Relaxed structures from a DFT study of Zn on B's site at the coherent twin boundary on (111) in BN (F-43m)

They can include metastable forms and reference structures, such as a clean host or a free molecule. Learned potentials proposed many of the starting structures, and made any amorphous part.

A guest at one site (B191N192Zn, charge -1), relaxed in r2SCAN:
384
Lattice="7.6573 -4.4209 0 0 8.8419 0 0 0 33.382" pbc="T T T"
N 3.821 -2.206 1.515
N 6.379 -2.211 1.521
N 0 0 1.528
N 2.553 0.002 1.521
N 5.105 0 1.524
N 1.278 2.21 1.521
N 3.837 2.215 1.515
N 6.383 2.209 1.521
N 0 4.411 1.515
N 2.553 4.421 1.524
N 5.105 4.423 1.521
N 1.275 6.63 1.521
B 5.092 -2.94 2.041
B 2.566 1.481 2.041
B 0 5.88 2.041
B 1.276 -0.737 2.059
B 3.825 -0.733 2.051
B 6.38 -0.742 2.051
B 0 1.473 2.059
B 5.11 1.475 2.051
B 1.278 3.679 2.051
B 3.833 3.688 2.051
B 6.382 3.684 2.059
B 2.548 5.896 2.051
N 5.077 -2.931 3.572
N 1.279 -0.738 3.61
N 3.824 -0.729 3.605
N 6.377 -0.745 3.605
N 0 1.476 3.61
N 2.581 1.49 3.572
N 5.114 1.474 3.605
N 1.281 3.676 3.605
N 3.834 3.692 3.605
N 6.379 3.683 3.61
N 0 5.861 3.572
N 2.544 5.895 3.605
B 6.341 -3.661 4.127
B 2.545 -1.469 4.138
B 5.091 -1.467 4.13
B 3.842 0.746 4.13
B 6.383 0.721 4.13
B 1.317 0.76 4.127
B 0 2.938 4.138
B 2.567 2.954 4.13
B 5.113 2.952 4.138
B 1.275 5.142 4.13
B 3.816 5.167 4.13
B 0 7.321 4.127
N 6.18 -3.568 5.615
N 1.478 0.853 5.615
N 0 7.136 5.615
N 2.542 -1.468 5.695
N 5.073 -1.443 5.698
N 3.871 0.749 5.698
N 6.371 0.694 5.698
N 0 2.935 5.695
N 2.585 2.978 5.698
N 5.116 2.953 5.695
N 1.287 5.115 5.698
N 3.787 5.17 5.698
B 3.81 -2.199 6.217
B 6.338 -2.198 6.202
Zn 0 0 6.23
B 2.585 0.031 6.202
B 5.105 0 6.215
B 1.32 2.223 6.202
B 3.848 2.222 6.217
B 6.392 2.167 6.202
B 0 4.398 6.217
B 2.553 4.421 6.215
B 5.073 4.452 6.202
B 1.266 6.588 6.202
N 3.822 -2.207 7.794
N 6.376 -2.214 7.797
N 2.552 0.007 7.797
N 5.105 0 7.795
N 1.282 2.207 7.797
N 3.836 2.214 7.794
N 6.388 2.207 7.797
N 0 4.413 7.794
N 2.553 4.421 7.795
N 5.106 4.428 7.797
N 1.27 6.628 7.797
N 0 0 8.044
B 5.104 -2.947 8.315
B 3.825 -0.732 8.313
B 6.379 -0.743 8.313
B 2.554 1.474 8.315
B 5.111 1.475 8.313
B 1.278 3.678 8.313
B 3.833 3.689 8.313
B 0 5.893 8.315
B 2.547 5.896 8.313
B 1.271 -0.734 8.365
B 0 1.467 8.365
B 6.387 3.687 8.365
N 5.106 -2.948 9.91
N 3.832 -0.737 9.907
N 6.381 -0.734 9.907
N 2.552 1.473 9.91
N 5.103 1.472 9.907
N 1.277 3.687 9.907
N 3.826 3.683 9.907
N 0 5.896 9.91
N 2.555 5.893 9.907
N 1.297 -0.749 9.95
N 0 1.497 9.95
N 6.361 3.672 9.95
B 3.831 -2.212 10.421
B 6.381 -2.204 10.436
B 0 0 10.444
B 2.558 -0.003 10.436
B 5.105 0 10.42
B 1.277 2.217 10.436
B 3.827 2.209 10.421
B 6.376 2.207 10.436
B 0 4.423 10.421
B 2.553 4.421 10.42
B 5.1 4.418 10.436
B 1.282 6.628 10.436
N 3.828 -2.21 11.998
N 6.377 -2.207 12.007
N 0 0 12.011
N 2.558 0.002 12.007
N 5.105 0 11.998
N 1.281 2.214 12.007
N 3.83 2.211 11.998
N 6.381 2.205 12.007
N 0 4.42 11.998
N 2.553 4.421 11.998
N 5.1 4.423 12.007
N 1.277 6.626 12.007
B 6.379 -3.683 12.517
B 2.554 -1.474 12.514
B 5.103 -1.473 12.514
B 1.279 0.738 12.517
B 3.831 0.738 12.514
B 6.381 0.735 12.514
B 0 2.948 12.514
B 2.555 2.948 12.514
B 5.104 2.947 12.514
B 1.277 5.155 12.514
B 3.827 5.159 12.514
B 0 7.365 12.517
N 6.38 -3.684 14.088
N 2.553 -1.474 14.086
N 5.104 -1.473 14.086
N 1.277 0.737 14.088
N 3.83 0.738 14.086
N 6.381 0.735 14.086
N 0 2.947 14.086
N 2.554 2.948 14.086
N 5.105 2.947 14.086
N 1.276 5.156 14.086
N 3.827 5.159 14.086
N 0 7.367 14.088
B 5.104 -2.947 14.599
B 1.277 -0.737 14.599
B 3.829 -0.736 14.599
B 6.381 -0.737 14.599
B 0 1.474 14.599
B 2.554 1.474 14.599
B 5.106 1.473 14.599
B 1.277 3.684 14.599
B 3.829 3.685 14.599
B 6.381 3.684 14.599
B 0 5.893 14.599
B 2.552 5.894 14.599
N 5.105 -2.947 16.169
N 1.277 -0.737 16.169
N 3.829 -0.737 16.169
N 6.381 -0.737 16.169
N 0 1.474 16.169
N 2.553 1.474 16.169
N 5.106 1.474 16.169
N 1.277 3.684 16.169
N 3.829 3.684 16.169
N 6.381 3.684 16.169
N 0 5.894 16.169
N 2.552 5.894 16.169
B 3.829 -2.21 16.683
B 6.381 -2.211 16.683
B 0 0 16.683
B 2.553 0 16.683
B 5.105 0 16.683
B 1.277 2.21 16.683
B 3.829 2.211 16.683
B 6.381 2.21 16.683
B 0 4.42 16.683
B 2.553 4.421 16.683
B 5.105 4.421 16.683
B 1.276 6.631 16.683
N 3.829 -2.211 18.25
N 6.381 -2.211 18.25
N 0 0 18.25
N 2.553 0 18.25
N 5.105 0 18.25
N 1.277 2.21 18.25
N 3.829 2.21 18.25
N 6.381 2.21 18.25
N 0 4.421 18.25
N 2.553 4.421 18.25
N 5.105 4.421 18.25
N 1.276 6.631 18.25
B 6.381 -3.684 18.766
B 2.553 -1.474 18.766
B 5.105 -1.474 18.766
B 1.277 0.737 18.766
B 3.829 0.737 18.766
B 6.381 0.737 18.766
B 0 2.947 18.766
B 2.553 2.947 18.766
B 5.105 2.947 18.766
B 1.277 5.158 18.766
B 3.829 5.158 18.766
B 0 7.368 18.766
N 6.381 -3.684 20.331
N 2.553 -1.474 20.331
N 5.105 -1.474 20.331
N 1.277 0.737 20.331
N 3.829 0.737 20.331
N 6.381 0.737 20.331
N 0 2.947 20.331
N 2.553 2.947 20.331
N 5.105 2.947 20.331
N 1.277 5.158 20.331
N 3.829 5.158 20.331
N 0 7.368 20.331
B 5.105 -2.947 20.849
B 1.277 -0.737 20.849
B 3.829 -0.737 20.849
B 6.381 -0.737 20.849
B 0 1.473 20.849
B 2.553 1.474 20.849
B 5.105 1.474 20.849
B 1.277 3.684 20.849
B 3.829 3.684 20.849
B 6.381 3.684 20.849
B 0 5.894 20.849
B 2.553 5.894 20.849
N 5.105 -2.947 22.412
N 1.277 -0.737 22.412
N 3.829 -0.737 22.412
N 6.381 -0.737 22.412
N 0 1.473 22.412
N 2.553 1.473 22.412
N 5.105 1.473 22.412
N 1.277 3.684 22.412
N 3.829 3.684 22.412
N 6.381 3.684 22.412
N 0 5.894 22.412
N 2.553 5.894 22.412
B 3.829 -2.211 22.931
B 6.381 -2.211 22.931
B 0 0 22.931
B 2.553 0 22.931
B 5.105 0 22.931
B 1.277 2.21 22.931
B 3.829 2.21 22.931
B 6.381 2.21 22.931
B 0 4.421 22.931
B 2.553 4.421 22.931
B 5.105 4.421 22.931
B 1.277 6.631 22.931
N 3.829 -2.211 24.491
N 6.381 -2.211 24.491
N 0 0 24.491
N 2.553 0 24.491
N 5.105 0 24.491
N 1.277 2.21 24.491
N 3.829 2.21 24.491
N 6.381 2.21 24.491
N 0 4.421 24.491
N 2.553 4.421 24.491
N 5.105 4.421 24.491
N 1.277 6.631 24.491
B 6.381 -3.684 25.017
B 2.553 -1.474 25.017
B 5.105 -1.474 25.017
B 1.277 0.737 25.017
B 3.829 0.737 25.017
B 6.381 0.737 25.017
B 0 2.947 25.017
B 2.553 2.947 25.017
B 5.105 2.947 25.017
B 1.277 5.158 25.017
B 3.829 5.158 25.017
B 0 7.368 25.017
N 6.381 -3.684 26.587
N 2.553 -1.474 26.587
N 5.105 -1.474 26.587
N 1.277 0.737 26.587
N 3.829 0.737 26.587
N 6.381 0.737 26.587
N 0 2.947 26.587
N 2.553 2.947 26.587
N 5.105 2.947 26.587
N 1.277 5.158 26.587
N 3.829 5.158 26.587
N 0 7.368 26.587
B 3.829 -2.211 27.114
B 6.381 -2.211 27.113
B 0 0 27.113
B 2.553 0 27.113
B 5.105 0 27.113
B 1.277 2.21 27.113
B 3.829 2.21 27.114
B 6.381 2.21 27.113
B 0 4.421 27.114
B 2.553 4.421 27.113
B 5.105 4.421 27.113
B 1.277 6.631 27.113
N 3.829 -2.211 28.668
N 6.381 -2.211 28.668
N 0 0 28.668
N 2.553 0 28.668
N 5.105 0 28.668
N 1.277 2.21 28.668
N 3.829 2.21 28.668
N 6.381 2.21 28.668
N 0 4.421 28.668
N 2.553 4.421 28.668
N 5.105 4.421 28.668
N 1.276 6.631 28.668
B 5.105 -2.947 29.194
B 1.276 -0.737 29.193
B 3.829 -0.737 29.193
B 6.381 -0.737 29.193
B 0 1.473 29.193
B 2.553 1.473 29.194
B 5.105 1.473 29.193
B 1.277 3.684 29.193
B 3.829 3.684 29.193
B 6.382 3.684 29.193
B 0 5.895 29.194
B 2.553 5.894 29.193
N 5.105 -2.947 30.747
N 1.276 -0.737 30.746
N 3.829 -0.737 30.747
N 6.381 -0.737 30.747
N 0 1.473 30.746
N 2.553 1.473 30.747
N 5.105 1.474 30.747
N 1.277 3.684 30.747
N 3.829 3.684 30.747
N 6.382 3.684 30.746
N 0 5.895 30.747
N 2.553 5.894 30.747
B 6.382 -3.684 31.274
B 2.552 -1.473 31.272
B 5.105 -1.474 31.274
B 1.276 0.736 31.274
B 3.829 0.737 31.274
B 6.381 0.737 31.274
B 0 2.946 31.272
B 2.553 2.947 31.274
B 5.106 2.948 31.272
B 1.277 5.157 31.274
B 3.829 5.158 31.274
B 0 7.368 31.274
N 6.382 -3.684 32.826
N 2.551 -1.473 32.822
N 5.105 -1.473 32.825
N 1.276 0.736 32.826
N 3.83 0.737 32.825
N 6.381 0.736 32.825
N 0 2.945 32.822
N 2.553 2.947 32.825
N 5.107 2.948 32.822
N 1.276 5.157 32.825
N 3.828 5.158 32.825
N 0 7.369 32.826
B 3.825 -2.208 33.35
B 6.382 -2.211 33.354
B 0 0 33.357
B 2.552 0 33.354
B 5.105 0 33.354
B 1.276 2.21 33.354
B 3.833 2.213 33.35
B 6.382 2.211 33.354
B 0 4.416 33.35
B 2.553 4.421 33.354
B 5.106 4.421 33.354
B 1.276 6.632 33.354

A guest at one site (B191N192Zn, charge -1), relaxed in r2SCAN:
384
Lattice="7.6573 -4.4209 0 0 8.8419 0 0 0 33.382" pbc="T T T"
N 3.828 -2.211 1.538
N 6.381 -2.211 1.538
N 0 0 1.539
N 2.552 0 1.539
N 5.104 0 1.538
N 1.276 2.21 1.539
N 3.828 2.21 1.538
N 6.38 2.21 1.538
N 0 4.421 1.538
N 2.552 4.421 1.538
N 5.104 4.421 1.538
N 1.276 6.632 1.538
B 5.105 -2.947 2.063
B 1.276 -0.737 2.064
B 3.828 -0.737 2.064
B 6.381 -0.737 2.063
B 0 1.473 2.064
B 2.552 1.473 2.064
B 5.104 1.473 2.063
B 1.276 3.684 2.064
B 3.828 3.684 2.063
B 6.381 3.684 2.064
B 0 5.895 2.063
B 2.552 5.895 2.063
N 5.105 -2.948 3.616
N 1.276 -0.737 3.618
N 3.828 -0.737 3.617
N 6.381 -0.737 3.616
N 0 1.473 3.618
N 2.552 1.473 3.618
N 5.104 1.473 3.616
N 1.276 3.684 3.617
N 3.828 3.684 3.616
N 6.38 3.684 3.617
N 0 5.895 3.616
N 2.552 5.895 3.616
B 6.381 -3.684 4.144
B 2.552 -1.473 4.144
B 5.105 -1.474 4.143
B 1.276 0.737 4.146
B 3.828 0.737 4.144
B 6.381 0.737 4.141
B 0 2.947 4.144
B 2.552 2.947 4.144
B 5.104 2.947 4.143
B 1.276 5.158 4.143
B 3.828 5.158 4.141
B 0 7.368 4.144
N 6.381 -3.684 5.696
N 2.552 -1.474 5.696
N 5.105 -1.474 5.694
N 1.276 0.737 5.698
N 3.828 0.737 5.696
N 6.381 0.737 5.69
N 0 2.947 5.696
N 2.552 2.947 5.696
N 5.103 2.947 5.694
N 1.276 5.159 5.694
N 3.828 5.158 5.69
N -0.001 7.368 5.696
B 6.381 -2.211 6.225
B 0 0 6.227
B 2.552 0 6.227
B 5.106 0 6.22
B 7.656 0.002 6.22
B 1.276 2.21 6.227
B 3.827 2.21 6.225
B 6.38 2.208 6.22
B 2.553 4.423 6.22
B 5.102 4.421 6.22
B 1.276 6.632 6.225
B 3.829 6.629 6.22
N 6.382 -2.211 7.775
N 2.554 -0.001 7.778
N 5.109 -0.001 7.767
N 7.655 0.005 7.767
N 1.276 2.213 7.778
N 3.827 2.21 7.775
N 6.377 2.206 7.767
N 2.554 4.425 7.767
N 5.099 4.42 7.767
N 7.655 4.42 7.778
N 1.276 6.632 7.775
N 3.831 6.627 7.767
B 1.276 -0.737 8.316
B 3.841 -0.744 8.298
B 6.385 -0.737 8.306
B 0 1.473 8.316
B 2.552 1.473 8.316
B 5.102 1.47 8.306
B 7.655 1.477 8.306
B 1.276 3.699 8.298
B 3.824 3.684 8.306
B 6.368 3.677 8.298
B 2.554 5.898 8.306
B 5.107 5.891 8.306
N 3.858 -0.754 9.841
N 1.276 3.718 9.841
N 6.351 3.667 9.841
N 7.655 -2.946 9.879
N 6.39 -0.736 9.872
N 2.554 1.475 9.879
N 5.1 1.465 9.872
N 7.651 1.482 9.872
N 3.818 3.685 9.872
N 2.557 5.903 9.872
N 5.109 5.886 9.872
N 1.276 8.102 9.879
B 3.843 -2.217 10.401
B 6.389 -2.215 10.408
B 2.593 -0.024 10.399
B 5.118 -0.01 10.401
B 3.82 2.206 10.408
B 6.366 2.204 10.401
B 1.276 2.257 10.399
B 0.001 4.437 10.401
B 2.55 4.437 10.401
B 5.091 4.411 10.401
B 7.616 4.397 10.399
B 1.276 6.641 10.408
N 2.752 -0.116 11.886
N 1.276 2.442 11.886
N 7.456 4.305 11.886
N 6.391 -2.217 11.964
N 5.147 -0.012 11.968
N 7.646 0.043 11.968
N 3.818 2.204 11.964
N 6.349 2.18 11.967
N 5.062 4.408 11.968
N 2.562 4.464 11.968
N 1.276 6.643 11.964
N 3.86 6.601 11.967
B 2.595 -1.486 12.472
B 5.124 -1.485 12.487
Zn 1.276 0.737 12.507
B 3.86 0.706 12.472
B 6.381 0.737 12.486
B 5.085 2.936 12.487
B 7.614 2.935 12.472
B 0.01 2.99 12.472
B 2.541 2.99 12.472
B 6.349 5.127 12.472
B 1.276 5.18 12.487
B 3.828 5.158 12.486
N 2.557 -1.47 14.067
N 5.111 -1.478 14.064
N 3.828 0.73 14.067
N 6.381 0.737 14.067
N 5.098 2.943 14.064
N 0.005 2.95 14.067
N 2.546 2.95 14.067
N 7.651 2.951 14.067
N 1.276 5.165 14.064
N 3.828 5.158 14.067
N 6.381 5.151 14.067
N 1.276 0.737 14.323
B 1.276 -0.731 14.633
B 3.829 -0.738 14.58
B 6.386 -0.739 14.581
B 0.004 1.471 14.633
B 2.547 1.471 14.633
B 5.1 1.47 14.581
B 7.656 1.479 14.581
B 1.276 3.685 14.58
B 3.823 3.682 14.581
B 6.38 3.683 14.58
B 2.553 5.9 14.581
B 5.109 5.891 14.581
N 5.103 -2.946 16.162
N 7.635 -2.935 16.204
N 3.829 -0.738 16.162
N 6.379 -0.736 16.162
N 2.574 1.486 16.204
N 5.106 1.474 16.162
N 1.276 3.685 16.162
N 3.83 3.685 16.162
N 6.38 3.683 16.162
N 0 5.893 16.162
N 2.552 5.893 16.162
N 1.276 8.08 16.204
B 6.374 -2.207 16.691
B 2.555 -0.002 16.691
B 5.104 0.001 16.673
B 7.656 -0.001 16.673
B 1.276 2.214 16.691
B 3.835 2.214 16.691
B 6.382 2.21 16.673
B 2.553 4.42 16.673
B 5.104 4.422 16.673
B 7.654 4.419 16.691
B 1.276 6.623 16.691
B 3.827 6.631 16.673
N 6.373 -2.206 18.262
N 2.554 -0.002 18.261
N 5.104 0.001 18.251
N 7.656 -0.001 18.251
N 1.276 2.213 18.261
N 3.835 2.214 18.262
N 6.382 2.21 18.251
N 2.553 4.42 18.251
N 5.105 4.422 18.251
N 7.654 4.419 18.261
N 1.276 6.623 18.262
N 3.827 6.631 18.251
B 6.378 -3.683 18.768
B 5.101 -1.472 18.768
B 7.655 -1.472 18.768
B 1.276 0.737 18.769
B 3.83 0.738 18.768
B 6.381 0.737 18.763
B 2.554 2.949 18.768
B 5.107 2.949 18.768
B 1.276 5.154 18.768
B 3.828 5.158 18.763
B -0.001 7.365 18.768
B 2.552 7.365 18.768
N 6.379 -3.684 20.34
N 5.102 -1.472 20.339
N 7.656 -1.473 20.34
N 1.276 0.737 20.34
N 3.829 0.737 20.34
N 6.381 0.737 20.337
N 2.553 2.948 20.34
N 5.107 2.948 20.339
N 1.276 5.155 20.339
N 3.828 5.158 20.337
N -0.001 7.367 20.34
N 2.552 7.367 20.34
B 5.103 -2.947 20.851
B 7.656 -2.947 20.852
B 3.828 -0.737 20.853
B 6.38 -0.736 20.851
B 2.552 1.474 20.852
B 5.105 1.474 20.851
B 1.276 3.684 20.853
B 3.829 3.685 20.851
B 6.381 3.684 20.853
B -0.001 5.893 20.851
B 2.552 5.893 20.851
B 1.276 8.104 20.852
N 5.104 -2.947 22.421
N 1.276 -0.737 22.421
N 3.828 -0.737 22.422
N 6.38 -0.737 22.421
N -0.001 1.474 22.421
N 2.552 1.474 22.421
N 5.105 1.474 22.421
N 1.276 3.684 22.422
N 3.829 3.684 22.421
N 6.381 3.684 22.422
N -0.001 5.894 22.421
N 2.552 5.894 22.421
B 3.828 -2.211 22.936
B 6.38 -2.21 22.935
B 0 0 22.936
B 2.552 0 22.936
B 5.104 0 22.936
B 1.276 2.21 22.936
B 3.828 2.211 22.935
B 6.381 2.21 22.936
B -0.001 4.421 22.936
B 2.552 4.421 22.936
B 5.104 4.421 22.936
B 1.276 6.631 22.935
N 3.828 -2.211 24.502
N 6.38 -2.211 24.502
N 0 0 24.502
N 2.552 0 24.502
N 5.104 0 24.502
N 1.276 2.21 24.502
N 3.828 2.21 24.502
N 6.381 2.21 24.502
N -0.001 4.421 24.502
N 2.552 4.421 24.502
N 5.104 4.421 24.502
N 1.276 6.631 24.502
B 6.381 -3.684 25.023
B 2.552 -1.474 25.023
B 5.104 -1.474 25.023
B 1.276 0.737 25.023
B 3.828 0.737 25.023
B 6.381 0.737 25.023
B -0.001 2.947 25.023
B 2.552 2.947 25.023
B 5.104 2.947 25.023
B 1.276 5.158 25.023
B 3.828 5.158 25.023
B 0 7.368 25.023
N 6.381 -3.684 26.6
N 2.552 -1.474 26.6
N 5.104 -1.474 26.6
N 1.276 0.737 26.6
N 3.828 0.737 26.6
N 6.381 0.737 26.6
N -0.001 2.947 26.6
N 2.552 2.947 26.6
N 5.104 2.947 26.6
N 1.276 5.158 26.6
N 3.828 5.158 26.6
N 0 7.368 26.6
B 3.828 -2.211 27.121
B 6.381 -2.211 27.121
B -0.001 0 27.121
B 2.552 0 27.121
B 5.104 0 27.121
B 1.276 2.21 27.121
B 3.828 2.21 27.121
B 6.381 2.21 27.121
B -0.001 4.421 27.121
B 2.552 4.421 27.121
B 5.104 4.421 27.121
B 1.276 6.631 27.121
N 3.828 -2.211 28.682
N 6.381 -2.211 28.682
N -0.001 0 28.682
N 2.552 0 28.682
N 5.104 0 28.682
N 1.276 2.21 28.682
N 3.828 2.21 28.682
N 6.381 2.21 28.682
N -0.001 4.421 28.682
N 2.552 4.421 28.682
N 5.104 4.421 28.682
N 1.276 6.631 28.682
B 5.104 -2.947 29.202
B 1.276 -0.737 29.202
B 3.828 -0.737 29.202
B 6.381 -0.737 29.202
B -0.001 1.474 29.202
B 2.552 1.474 29.202
B 5.104 1.474 29.202
B 1.276 3.684 29.202
B 3.828 3.684 29.202
B 6.381 3.684 29.202
B -0.001 5.894 29.202
B 2.552 5.894 29.202
N 5.104 -2.947 30.762
N 1.276 -0.737 30.762
N 3.828 -0.737 30.762
N 6.381 -0.737 30.762
N -0.001 1.474 30.762
N 2.552 1.474 30.762
N 5.104 1.474 30.762
N 1.276 3.684 30.762
N 3.828 3.684 30.762
N 6.381 3.684 30.762
N -0.001 5.894 30.762
N 2.552 5.894 30.762
B 6.381 -3.684 31.284
B 2.552 -1.474 31.284
B 5.104 -1.474 31.284
B 1.276 0.737 31.284
B 3.828 0.737 31.284
B 6.381 0.737 31.284
B 0 2.947 31.284
B 2.552 2.947 31.284
B 5.104 2.947 31.284
B 1.276 5.158 31.284
B 3.828 5.158 31.284
B -0.001 7.368 31.284
N 6.381 -3.684 32.842
N 2.552 -1.474 32.842
N 5.104 -1.474 32.842
N 1.276 0.737 32.842
N 3.828 0.737 32.842
N 6.381 0.737 32.842
N 0 2.947 32.842
N 2.552 2.947 32.842
N 5.104 2.947 32.842
N 1.276 5.158 32.842
N 3.828 5.158 32.842
N -0.001 7.368 32.842
B 3.828 -2.211 33.365
B 6.381 -2.211 33.365
B -0.001 0 33.365
B 2.552 0 33.365
B 5.104 0 33.365
B 1.276 2.21 33.365
B 3.828 2.21 33.365
B 6.38 2.21 33.365
B 0 4.421 33.365
B 2.552 4.421 33.365
B 5.104 4.421 33.365
B 1.276 6.631 33.365
